Relaxed surfaces of BP (F-43m)

Miller indices refer to the conventional cell with roughly a = 4.5 Å. A slab's termination, or an adsorbate's site, needn't be the most stable one. Unless it was free, the lattice is the bulk crystal's, which may come from another functional.

A (311) slab (22 B and 22 P atoms), relaxed in r2SCAN with the first 16 atoms held:
44
Lattice="5.5545 0 0 1.8515 6.1408 0 0 0 27.6561" pbc="T T F"
P 1.852 1.117 11.264
P 2.777 4.187 11.264
B 1.852 2.791 12.29
B 2.777 5.862 12.29
P 4.629 0.279 12.632
P 5.555 3.35 12.632
B 4.629 1.954 13.657
B 5.555 5.024 13.657
P 2.777 2.512 13.999
P 3.703 5.583 13.999
B 1.852 1.117 15.025
B 2.777 4.187 15.025
P 5.555 1.675 15.366
P 6.48 4.745 15.366
B 4.629 0.279 16.392
B 5.555 3.35 16.392
P 3.668 0.531 7.107
P 4.652 3.657 7.094
B 6.495 3.837 7.239
B 6.96 5.497 7.236
B 3.794 2.217 8.126
B 4.583 5.302 8.167
P 1.923 2.787 8.502
P 2.761 5.853 8.529
B 0.933 1.405 9.513
B 1.839 4.461 9.592
P 4.642 1.958 9.873
P 5.524 5.025 9.904
B 3.71 0.561 10.921
B 4.624 3.624 10.924
P 2.785 0.838 16.728
P 3.701 3.906 16.734
B 2.759 2.509 17.747
B 3.696 5.594 17.738
P 5.552 0.011 18.076
P 0.926 3.058 18.152
B 6.549 4.761 19.128
B 5.526 1.643 19.172
P 3.659 2.242 19.526
P 4.723 5.278 19.479
B 2.518 0.848 20.194
B 3.504 4.033 20.201
P 0.796 0.963 20.896
P 1.989 4.872 20.895
